Relaxed surfaces of Pt5Se3Sb (Pc)

Miller indices refer to the conventional cell with roughly a = 6.7 Å, b = 4.7 Å, c = 11.4 Å, beta = 102.6°. A slab's termination, or an adsorbate's site, needn't be the most stable one. Unless it was free, the lattice is the bulk crystal's, which may come from another functional.

A (001) slab (10 Pt, 2 Sb and 6 Se atoms), relaxed in r2SCAN with the first 6 atoms held:
18
Lattice="4.691 0 0 0 6.7 0 0 0 23.7858" pbc="T T F"
Se 0.486 0.268 10.562
Sb 3.314 4.305 10.677
Pt 1.839 2.249 11.075
Pt 4.279 5.643 12.711
Se 2.822 0.888 13.066
Se 0.946 3.614 13.07
Pt 0.321 0.164 7.325
Se 1.808 2.058 7.473
Se 3.683 4.86 7.476
Pt 1.944 5.719 9.039
Pt 3.44 1.243 9.129
Pt 0.428 3.437 9.057
Pt 1.142 0.009 14.628
Pt 4.255 2.27 14.617
Pt 2.705 4.546 14.639
Se 4.198 5.759 16.175
Sb 1.29 3.119 16.339
Pt 2.849 1.08 16.439

A (10-2) slab (30 Pt, 6 Sb and 18 Se atoms), relaxed in r2SCAN with the first 18 atoms held:
54
Lattice="4.691 0 0 0 15.6177 0 0 0 27.3069" pbc="T T F"
Se 4.205 5.84 11.92
Se 0.486 13.649 11.92
Pt 2.729 7.776 12.135
Pt 1.962 15.585 12.135
Se 3.745 1.705 12.549
Se 0.946 9.514 12.549
Pt 2.852 4.085 12.973
Pt 1.839 11.894 12.973
Pt 1.174 6.211 13.655
Pt 3.517 14.02 13.655
Pt 0.412 0.54 14.248
Pt 4.279 8.349 14.248
Sb 1.377 2.928 14.719
Sb 3.314 10.737 14.719
Pt 4.236 4.671 15.203
Pt 0.455 12.48 15.203
Se 2.822 6.732 15.387
Se 1.869 14.541 15.387
Se 0.373 2.747 7.184
Se 4.319 10.556 7.184
Pt 1.861 4.649 7.577
Pt 2.83 12.457 7.577
Se 3.597 6.364 7.774
Se 1.094 14.173 7.774
Pt 1.706 0.96 8.263
Pt 2.985 8.769 8.263
Pt 3.42 3.088 8.98
Pt 1.271 10.896 8.98
Pt 0.321 5.263 9.57
Pt 4.37 13.071 9.57
Sb 1.424 7.611 9.917
Sb 3.267 15.42 9.917
Pt 0.364 1.565 10.477
Pt 4.327 9.374 10.477
Se 1.789 3.622 10.712
Se 2.902 11.431 10.712
Se 4.119 1.143 16.616
Se 0.572 8.952 16.616
Pt 2.668 3.108 16.9
Pt 2.023 10.917 16.9
Se 0.933 4.856 17.372
Se 3.758 12.664 17.372
Pt 1.974 7.158 17.695
Pt 2.717 14.967 17.695
Pt 1.096 1.532 18.353
Pt 3.595 9.341 18.353
Pt 4.184 3.658 18.997
Pt 0.507 11.467 18.997
Sb 3.403 6.1 19.65
Sb 1.288 13.909 19.65
Pt 4.105 0.036 19.783
Pt 0.586 7.845 19.783
Se 2.702 2.078 20.143
Se 1.989 9.887 20.143

A (10-3) slab (30 Pt, 6 Sb and 18 Se atoms), relaxed in r2SCAN with the first 23 atoms held:
54
Lattice="4.691 0 0 0 20.8676 0 0 0 26.8027" pbc="T T F"
Pt 2.852 17.144 11.341
Pt 2.729 0.061 11.37
Pt 0.412 13.4 11.77
Pt 0.455 9.602 11.857
Se 0.946 1.658 12.172
Se 0.486 5.826 12.506
Se 1.869 11.566 12.508
Pt 1.174 19.057 12.492
Sb 1.377 15.617 12.775
Pt 1.839 3.877 13.13
Pt 1.962 7.662 13.159
Pt 4.279 0.134 13.559
Pt 4.236 17.203 13.645
Se 3.745 9.259 13.96
Pt 3.517 5.79 14.28
Se 4.205 13.428 14.294
Se 2.822 19.167 14.297
Sb 3.314 2.351 14.564
Pt 2.852 11.478 14.918
Pt 2.729 15.264 14.948
Pt 0.412 7.735 15.347
Pt 0.455 3.937 15.434
Se 0.946 16.86 15.749
Se 4.345 4.037 7.217
Pt 3.002 2.13 7.913
Pt 2.834 5.762 8.027
Se 1.079 7.339 8.597
Se 0.458 11.537 8.889
Sb 1.462 0.494 9.112
Pt 1.264 3.924 9.062
Pt 1.764 9.545 9.582
Pt 1.969 13.278 9.713
Pt 4.33 2.014 10.133
Pt 4.38 5.836 10.11
Se 3.654 14.923 10.315
Pt 3.529 11.436 10.733
Se 4.23 19.097 10.667
Se 2.916 3.969 10.841
Sb 3.286 8.03 10.98
Se 0.556 0.098 15.942
Se 1.872 5.922 16.103
Pt 1.199 13.422 16.051
Sb 1.329 9.961 16.493
Pt 1.988 19.028 16.614
Pt 2 1.937 16.67
Pt 4.215 11.653 17.115
Pt 4.222 15.323 17.116
Se 3.749 3.486 17.605
Pt 3.588 0.028 17.715
Se 2.772 13.529 17.943
Sb 3.361 17.544 18.285
Pt 0.45 1.861 18.735
Pt 0.644 19.081 18.841
Se 1.973 0.15 19.576

A (102) slab (30 Pt, 6 Sb and 18 Se atoms), relaxed in r2SCAN with the first 22 atoms held:
54
Lattice="4.691 0 0 0 19.3789 0 0 0 25.7121" pbc="T T F"
Se 0.486 2.567 10.868
Se 4.205 12.257 10.868
Se 3.745 8.07 10.992
Se 0.946 17.76 10.992
Pt 0.455 5.997 11.485
Pt 4.236 15.686 11.485
Pt 4.279 0.248 11.865
Pt 0.412 9.937 11.865
Pt 1.839 3.893 12.427
Pt 2.852 13.582 12.427
Pt 1.962 7.945 12.774
Pt 2.729 17.635 12.774
Se 2.822 1.635 13.274
Sb 3.314 5.804 13.284
Se 1.869 11.324 13.274
Sb 1.377 15.494 13.284
Pt 1.174 0.011 14.07
Pt 3.517 9.701 14.07
Se 0.486 8.049 14.72
Se 4.205 17.739 14.72
Se 0.946 3.863 14.844
Se 3.745 13.552 14.844
Se 3.75 2.629 7.111
Se 0.941 12.318 7.111
Pt 0.463 0.618 7.844
Pt 4.228 10.307 7.844
Pt 0.377 4.386 8.139
Pt 4.314 14.075 8.139
Pt 2.955 8.144 8.704
Pt 1.736 17.834 8.704
Pt 2.008 2.49 8.929
Pt 2.683 12.179 8.929
Se 1.872 5.876 9.348
Se 2.819 15.565 9.348
Sb 3.254 0.329 9.432
Sb 1.437 10.018 9.432
Pt 3.49 4.227 10.243
Pt 1.201 13.917 10.243
Pt 4.205 1.76 15.338
Pt 0.486 11.449 15.338
Pt 4.241 5.742 15.702
Pt 0.45 15.431 15.702
Pt 1.899 9.313 16.25
Pt 2.792 19.003 16.25
Pt 2.752 3.656 16.605
Pt 1.939 13.345 16.605
Sb 1.259 1.587 17.207
Se 2.798 7.127 17.229
Sb 3.432 11.276 17.207
Se 1.893 16.816 17.229
Pt 1.163 5.394 17.754
Pt 3.528 15.083 17.754
Se 4.34 3.667 18.464
Se 0.351 13.356 18.464
